Relaxed surfaces of CdCl2 (P-3m1)

Miller indices refer to the conventional cell with roughly a = 3.8 Å, c = 5.8 Å. A slab's termination, or an adsorbate's site, needn't be the most stable one. Unless it was free, the lattice is the bulk crystal's, which may come from another functional.

A (0001) slab (3 Cd and 6 Cl atoms), relaxed in r2SCAN+rVV10:
9
Lattice="3.829 0 0 -1.9145 3.316 0 0 0 28.9101" pbc="T T F"
Cl 1.914 1.105 7.189
Cd 0 0 8.63
Cl 0 2.211 10.066
Cl 1.914 1.105 13.016
Cd 0 0 14.455
Cl 0 2.211 15.894
Cl 1.914 1.105 18.844
Cd 0 0 20.28
Cl 0 2.211 21.721

A (01-13) slab (10 Cd and 20 Cl atoms), relaxed in r2SCAN+rVV10:
30
Lattice="3.829 0 0 -1.9145 11.5287 0 0 0 30.8283" pbc="T T F"
Cl 1.914 1.509 7.296
Cd 1.914 11.359 8.197
Cl 0 9.732 8.274
Cl 0 4.523 8.832
Cd 1.914 2.859 9.542
Cl 0 1.22 10.373
Cl 1.914 7.415 10.512
Cd 0 5.74 11.188
Cl 1.914 4.07 11.888
Cl 0 10.26 12.196
Cd 1.914 8.577 12.886
Cl 0 6.902 13.565
Cl 0 1.61 13.903
Cd 0 11.449 14.556
Cl 1.914 9.767 15.239
Cl 1.914 4.457 15.59
Cd 0 2.774 16.272
Cl 1.914 1.084 16.925
Cl 0 7.321 17.263
Cd 1.914 5.646 17.943
Cl 0 3.963 18.632
Cl 1.914 10.153 18.94
Cd 0 8.483 19.641
Cl 1.914 6.808 20.316
Cl 1.914 1.475 20.456
Cd 1.914 11.365 21.286
Cl 0 9.701 21.997
Cd 1.914 2.865 22.632
Cl 0 4.491 22.554
Cl 0 1.186 23.532

A (10-13) slab (10 Cd and 20 Cl atoms), relaxed in r2SCAN+rVV10:
30
Lattice="3.829 0 0 1.9145 11.5287 0 0 0 33.0628" pbc="T T F"
Cl 3.829 0.97 7.642
Cl 3.829 9.021 8.853
Cd 1.914 0.107 9.018
Cl 1.914 6.124 10.505
Cd 1.914 8.766 10.665
Cl 1.914 11.371 10.882
Cl 3.829 3.245 12.179
Cd 3.829 5.882 12.307
Cl 3.829 8.501 12.463
Cl 1.914 0.393 13.909
Cd 1.914 3.02 14
Cl 1.914 5.645 14.112
Cl 1.914 9.063 15.562
Cd 3.829 0.173 15.707
Cl 3.829 2.811 15.802
Cl 3.829 6.19 17.26
Cd 3.829 8.827 17.355
Cl 3.829 11.467 17.501
Cl 1.914 3.355 18.951
Cd 1.914 5.981 19.063
Cl 1.914 8.608 19.154
Cl 3.829 0.499 20.6
Cd 3.829 3.119 20.756
Cl 3.829 5.756 20.884
Cl 3.829 9.158 22.18
Cd 1.914 0.235 22.398
Cl 1.914 2.877 22.558
Cd 1.914 8.894 24.045
Cl 1.914 11.508 24.21
Cl 3.829 8.031 25.421

A (0001) slab (4 Cd and 8 Cl atoms), relaxed in r2SCAN+rVV10 with the first 4 atoms held:
12
Lattice="3.829 0 0 -1.9145 3.316 0 0 0 34.7366" pbc="T T F"
Cd 0 0 14.455
Cl 0 2.211 15.894
Cl 1.914 1.105 18.843
Cd 0 0 20.282
Cl 1.914 1.105 7.189
Cd 0 0 8.63
Cl 0 2.211 10.066
Cl 1.914 1.105 13.016
Cl 0 2.211 21.72
Cl 1.914 1.105 24.67
Cd 0 0 26.106
Cl 0 2.211 27.548
